Relaxed structures from a DFT study of an adatom of Br on free-standing monolayer h-BN

They can include metastable forms and reference structures, such as a clean host or a free molecule. Learned potentials proposed many of the starting structures, and made any amorphous part.

A slab (B81BrN81, charge +1), relaxed in rev-vdW-DF2:
163
Lattice="22.5838 0 0 -11.2919 19.5581 0 0 0 16" pbc="T T F"
B 5.022 0.002 0.049
B 7.53 0.001 0.034
B 10.037 0 0.028
B 12.544 0.001 0.032
B 15.053 0.002 0.047
N 5.02 1.449 0.048
N 7.529 1.449 0.031
N 10.037 1.449 0.024
N 12.546 1.449 0.026
N 15.055 1.449 0.041
B 6.276 2.174 0.039
B 8.783 2.174 0.026
B 11.292 2.174 0.023
B 13.798 2.174 0.03
N 6.274 3.622 0.038
N 8.783 3.622 0.025
N 11.292 3.622 0.02
N 13.801 3.622 0.026
N 16.309 3.622 0.043
B 5.021 4.348 0.047
B 7.53 4.347 0.032
B 10.037 4.346 0.022
B 12.545 4.347 0.022
B 15.054 4.348 0.032
N 5.019 5.795 0.048
N 7.528 5.795 0.034
N 10.037 5.795 0.024
N 12.546 5.795 0.022
N 15.055 5.795 0.03
N 17.565 5.795 0.045
B 6.274 6.519 0.042
B 8.782 6.519 0.03
B 11.292 6.519 0.023
B 13.8 6.519 0.025
B 16.308 6.521 0.037
N -3.764 7.967 0.05
N 6.274 7.968 0.045
N 8.783 7.968 0.034
N 11.292 7.968 0.026
N 13.801 7.968 0.027
N 16.31 7.968 0.036
B -5.019 8.692 0.042
B 7.529 8.692 0.042
B 10.037 8.69 0.032
B 12.546 8.692 0.028
B 15.056 8.692 0.032
N -5.019 10.141 0.042
N 7.528 10.14 0.046
N 10.037 10.14 0.038
N 12.546 10.14 0.033
N 15.056 10.141 0.035
B -6.274 10.865 0.039
B -3.764 10.866 0.047
B 8.782 10.863 0.046
B 11.293 10.863 0.039
B 13.801 10.863 0.036
N -6.274 12.315 0.042
N -3.765 12.315 0.046
N 11.292 12.313 0.048
N 13.801 12.314 0.042
B -7.528 13.038 0.045
B -5.019 13.038 0.044
B -2.51 13.039 0.047
B 12.547 13.035 0.049
N -5.02 14.488 0.045
N -2.51 14.488 0.044
N 0.001 14.488 0.049
B -3.763 15.213 0.043
B -1.255 15.212 0.043
N -3.765 16.661 0.039
N -1.255 16.661 0.038
N 1.255 16.661 0.044
B -5.017 17.385 0.043
B -2.51 17.386 0.036
B 0 17.386 0.037
B 2.508 17.385 0.048
N -5.018 18.834 0.04
N -2.509 18.834 0.031
N 0 18.834 0.031
N 2.509 18.834 0.04
B 2.518 0.003 0.084
B 17.556 0.003 0.081
N 0.003 1.449 0.122
N 2.511 1.45 0.08
N 17.564 1.45 0.073
N 20.072 1.449 0.119
B -1.255 2.177 0.118
B 1.262 2.18 0.09
B 3.77 2.176 0.062
B 16.305 2.176 0.052
B 18.813 2.179 0.083
N -1.255 3.618 0.092
N 1.256 3.622 0.075
N 3.765 3.622 0.057
N 18.818 3.622 0.066
B -2.512 4.348 0.075
B 0.003 4.348 0.081
B 2.513 4.348 0.064
B 17.562 4.348 0.05
N -2.51 5.793 0.065
N 0 5.793 0.072
N 2.51 5.795 0.062
B -3.765 6.52 0.053
B -1.255 6.519 0.067
B 1.256 6.52 0.066
B 3.766 6.521 0.056
N -1.255 7.966 0.062
N 1.255 7.967 0.064
N 3.764 7.968 0.057
B -2.51 8.693 0.055
B 0.001 8.693 0.062
B 2.51 8.692 0.061
B 5.019 8.692 0.053
N -2.509 10.141 0.052
N 0 10.141 0.06
N 2.51 10.141 0.061
N 5.019 10.141 0.056
B -1.255 10.865 0.055
B 1.254 10.866 0.06
B 3.765 10.865 0.059
B 6.273 10.863 0.054
N -1.255 12.314 0.052
N 1.255 12.315 0.058
N 3.765 12.315 0.06
N 6.274 12.314 0.058
N 8.783 12.313 0.054
B 0.001 13.039 0.053
B 2.51 13.038 0.059
B 5.018 13.037 0.062
B 7.528 13.035 0.06
B 10.037 13.032 0.06
N -7.53 14.488 0.053
N 2.511 14.488 0.057
N 5.02 14.488 0.066
N 7.528 14.486 0.071
N 10.037 14.486 0.078
N 12.546 14.486 0.062
B -8.783 15.208 0.066
B -6.274 15.212 0.05
B 1.254 15.213 0.05
B 3.764 15.212 0.062
B 6.273 15.208 0.076
B 8.78 15.202 0.086
B 11.294 15.203 0.082
N -8.786 16.662 0.081
N -6.275 16.662 0.052
N 3.766 16.662 0.059
N 6.277 16.662 0.087
N 8.783 16.658 0.119
N 11.291 16.658 0.117
B -10.034 17.383 0.112
B -7.525 17.387 0.066
B 5.015 17.387 0.071
B 7.525 17.383 0.115
N -10.035 18.836 0.118
N -7.527 18.835 0.062
N 5.018 18.835 0.062
N 7.526 18.836 0.118
B 0.033 0.019 0.19
B 20.042 0.019 0.189
B 10.037 17.347 0.188
N 10.037 18.834 0.318
Br 10.038 18.831 2.744

A slab (B81BrN81, net moment 1 μB), relaxed in rev-vdW-DF2:
163
Lattice="22.5838 0 0 -11.2919 19.5581 0 0 0 16" pbc="T T F"
B 0.016 0.009 6.631
B 2.513 0.001 6.597
B 5.02 0 6.598
B 7.528 0 6.599
B 10.037 0 6.6
B 12.546 0 6.599
B 15.055 0 6.597
B 17.562 0.001 6.597
B 20.059 0.009 6.631
N 0.002 1.45 6.597
N 2.51 1.449 6.597
N 5.019 1.449 6.598
N 7.528 1.449 6.599
N 10.037 1.449 6.6
N 12.546 1.449 6.599
N 15.055 1.449 6.598
N 17.564 1.449 6.597
N 20.073 1.45 6.597
B -1.255 2.174 6.602
B 1.257 2.175 6.597
B 3.766 2.174 6.598
B 6.274 2.173 6.599
B 8.783 2.173 6.6
B 11.292 2.173 6.6
B 13.8 2.173 6.599
B 16.309 2.174 6.598
B 18.817 2.175 6.597
N -1.255 3.62 6.598
N 1.255 3.622 6.595
N 3.765 3.622 6.597
N 6.274 3.622 6.599
N 8.783 3.622 6.599
N 11.292 3.622 6.599
N 13.801 3.622 6.599
N 16.31 3.622 6.597
N 18.819 3.622 6.595
B -2.51 4.346 6.598
B 0.001 4.346 6.598
B 2.51 4.347 6.597
B 5.019 4.347 6.599
B 7.528 4.346 6.599
B 10.037 4.346 6.6
B 12.546 4.346 6.599
B 15.055 4.347 6.599
B 17.564 4.347 6.597
N -2.509 5.794 6.599
N 0 5.794 6.599
N 2.51 5.795 6.598
N 5.019 5.795 6.599
N 7.528 5.795 6.599
N 10.037 5.795 6.599
N 12.546 5.795 6.599
N 15.056 5.795 6.599
N 17.565 5.795 6.598
B -3.764 6.519 6.599
B -1.255 6.519 6.6
B 1.255 6.519 6.599
B 3.764 6.52 6.599
B 6.274 6.519 6.599
B 8.783 6.519 6.6
B 11.292 6.519 6.6
B 13.801 6.519 6.599
B 16.31 6.52 6.599
N -3.764 7.968 6.6
N -1.255 7.968 6.601
N 1.255 7.968 6.6
N 3.764 7.968 6.6
N 6.273 7.968 6.599
N 8.783 7.968 6.599
N 11.292 7.968 6.599
N 13.801 7.968 6.599
N 16.31 7.968 6.6
B -5.019 8.692 6.6
B -2.509 8.692 6.601
B 0 8.692 6.601
B 2.509 8.692 6.6
B 5.019 8.692 6.6
B 7.528 8.692 6.599
B 10.037 8.692 6.599
B 12.547 8.692 6.599
B 15.056 8.692 6.6
N -5.019 10.141 6.601
N -2.509 10.141 6.601
N 0 10.141 6.601
N 2.509 10.141 6.601
N 5.019 10.141 6.6
N 7.528 10.141 6.599
N 10.037 10.141 6.599
N 12.547 10.141 6.599
N 15.056 10.141 6.6
B -6.273 10.866 6.6
B -3.764 10.866 6.601
B -1.255 10.866 6.602
B 1.255 10.866 6.601
B 3.764 10.866 6.6
B 6.273 10.865 6.599
B 8.783 10.865 6.599
B 11.292 10.865 6.599
B 13.801 10.865 6.599
N -6.273 12.314 6.6
N -3.764 12.314 6.601
N -1.255 12.314 6.601
N 1.255 12.314 6.601
N 3.764 12.314 6.6
N 6.273 12.314 6.598
N 8.783 12.314 6.597
N 11.292 12.314 6.597
N 13.801 12.314 6.598
B -7.528 13.039 6.599
B -5.019 13.039 6.601
B -2.509 13.039 6.602
B 0 13.039 6.601
B 2.509 13.039 6.601
B 5.019 13.039 6.599
B 7.528 13.037 6.597
B 10.037 13.037 6.598
B 12.547 13.037 6.597
N -7.529 14.488 6.599
N -5.019 14.488 6.601
N -2.509 14.488 6.601
N 0 14.488 6.601
N 2.51 14.488 6.6
N 5.019 14.488 6.599
N 7.528 14.486 6.595
N 10.037 14.486 6.597
N 12.547 14.486 6.595
B -8.783 15.211 6.599
B -6.274 15.212 6.6
B -3.764 15.212 6.601
B -1.255 15.212 6.601
B 1.255 15.212 6.601
B 3.764 15.212 6.6
B 6.274 15.211 6.599
B 8.782 15.208 6.597
B 11.292 15.208 6.597
N -8.784 16.661 6.599
N -6.274 16.661 6.599
N -3.764 16.661 6.6
N -1.255 16.661 6.601
N 1.255 16.661 6.6
N 3.765 16.661 6.599
N 6.275 16.661 6.599
N 8.783 16.659 6.597
N 11.292 16.659 6.597
B -10.037 17.385 6.602
B -7.528 17.386 6.599
B -5.019 17.385 6.6
B -2.509 17.385 6.601
B 0 17.385 6.6
B 2.509 17.385 6.599
B 5.018 17.386 6.599
B 7.527 17.385 6.602
B 10.037 17.367 6.631
N -10.035 18.835 6.597
N -7.527 18.834 6.595
N -5.018 18.834 6.599
N -2.509 18.834 6.6
N 0 18.834 6.6
N 2.509 18.834 6.598
N 5.018 18.834 6.595
N 7.526 18.835 6.597
N 10.037 18.834 6.664
Br 10.038 18.835 9.405

A slab (B81BrN81, charge -1), relaxed in rev-vdW-DF2:
163
Lattice="22.5838 0 0 -11.2919 19.5581 0 0 0 16" pbc="T T F"
B 7.525 -0.002 6.593
B 10.036 -0.001 6.599
B 12.548 -0.001 6.598
B 15.059 -0.002 6.591
N 2.509 1.448 6.576
N 5.018 1.448 6.584
N 7.528 1.448 6.594
N 10.037 1.448 6.6
N 12.547 1.448 6.6
N 15.056 1.448 6.593
N 17.566 1.448 6.583
N 20.075 1.448 6.575
N 0 1.456 6.559
B -1.245 2.166 6.573
B 1.245 2.166 6.573
B 3.754 2.167 6.586
B 6.267 2.17 6.593
B 8.78 2.171 6.6
B 11.292 2.172 6.602
B 13.804 2.171 6.599
B 16.317 2.17 6.592
B 18.83 2.167 6.585
N -1.254 3.624 6.561
N 1.254 3.624 6.561
N 3.763 3.622 6.583
N 6.272 3.621 6.595
N 8.782 3.621 6.602
N 11.292 3.621 6.604
N 13.802 3.621 6.601
N 16.312 3.621 6.595
N 18.821 3.622 6.583
B -2.504 4.342 6.578
B 0 4.342 6.569
B 2.504 4.342 6.578
B 5.013 4.342 6.592
B 7.524 4.344 6.601
B 10.036 4.345 6.605
B 12.548 4.345 6.605
B 15.06 4.344 6.601
B 17.571 4.342 6.592
N -2.509 5.797 6.582
N 0 5.798 6.576
N 2.509 5.797 6.582
N 5.018 5.795 6.593
N 7.527 5.795 6.601
N 10.037 5.795 6.605
N 12.547 5.795 6.605
N 15.057 5.795 6.602
N 17.566 5.795 6.594
B -3.761 6.517 6.591
B -1.253 6.517 6.583
B 1.253 6.517 6.583
B 3.761 6.517 6.59
B 6.27 6.518 6.599
B 8.781 6.519 6.604
B 11.292 6.519 6.606
B 13.803 6.519 6.605
B 16.314 6.518 6.6
N -3.763 7.969 6.594
N -1.254 7.97 6.589
N 1.254 7.97 6.588
N 3.763 7.969 6.593
N 6.273 7.968 6.598
N 8.782 7.968 6.603
N 11.292 7.968 6.605
N 13.802 7.968 6.604
N 16.311 7.968 6.6
B -5.017 8.692 6.599
B -2.508 8.692 6.594
B 0 8.692 6.591
B 2.508 8.692 6.593
B 5.017 8.692 6.597
B 7.527 8.693 6.601
B 10.037 8.694 6.604
B 12.547 8.694 6.605
B 15.057 8.693 6.603
N -5.018 10.142 6.599
N -2.509 10.142 6.596
N 0 10.142 6.594
N 2.509 10.142 6.594
N 5.018 10.142 6.596
N 7.527 10.142 6.598
N 10.037 10.142 6.601
N 12.547 10.142 6.602
N 15.056 10.142 6.601
B -6.273 10.867 6.599
B -3.763 10.866 6.598
B -1.254 10.866 6.597
B 1.254 10.866 6.596
B 3.763 10.866 6.596
B 6.273 10.867 6.597
B 8.782 10.869 6.598
B 11.292 10.87 6.6
B 13.801 10.869 6.6
N -6.272 12.314 6.595
N -3.763 12.314 6.597
N -1.254 12.315 6.597
N 1.254 12.315 6.596
N 3.763 12.314 6.594
N 6.272 12.314 6.592
N 8.782 12.315 6.592
N 11.292 12.316 6.595
N 13.802 12.315 6.594
B -7.528 13.042 6.593
B -5.019 13.04 6.595
B -2.509 13.039 6.597
B 0 13.039 6.598
B 2.509 13.039 6.595
B 5.019 13.04 6.592
B 7.528 13.042 6.59
B 10.038 13.046 6.592
B 12.546 13.046 6.593
N -7.526 14.487 6.584
N -5.017 14.487 6.591
N -2.508 14.487 6.596
N 0 14.487 6.597
N 2.508 14.487 6.594
N 5.017 14.487 6.587
N 7.526 14.487 6.581
N 10.037 14.489 6.583
N 12.547 14.489 6.584
B -8.784 15.219 6.579
B -6.274 15.214 6.585
B -3.765 15.212 6.593
B -1.255 15.212 6.597
B 1.255 15.212 6.596
B 3.765 15.212 6.59
B 6.274 15.214 6.582
B 8.784 15.219 6.577
B 11.292 15.224 6.585
N -8.78 16.66 6.562
N -6.271 16.659 6.578
N -3.762 16.66 6.591
N -1.254 16.66 6.597
N 1.254 16.66 6.596
N 3.763 16.66 6.588
N 6.271 16.659 6.575
N 8.78 16.66 6.561
N 11.292 16.662 6.576
B -10.039 17.397 6.574
B -7.532 17.387 6.571
B -5.021 17.385 6.585
B -2.51 17.384 6.595
B 0 17.384 6.598
B 2.51 17.384 6.593
B 5.021 17.385 6.583
B 7.532 17.387 6.569
B 10.039 17.397 6.573
N -10.031 18.83 6.559
N -7.526 18.832 6.562
N -5.018 18.832 6.584
N -2.509 18.833 6.595
N 0 18.833 6.598
N 2.509 18.833 6.594
N 5.018 18.832 6.582
N 7.526 18.832 6.561
N 10.031 18.83 6.559
B -8.794 19.553 6.574
B -6.28 19.556 6.579
B 6.28 19.556 6.577
B 8.794 19.553 6.573
B 0 0 6.749
Br -0.001 0 9.441
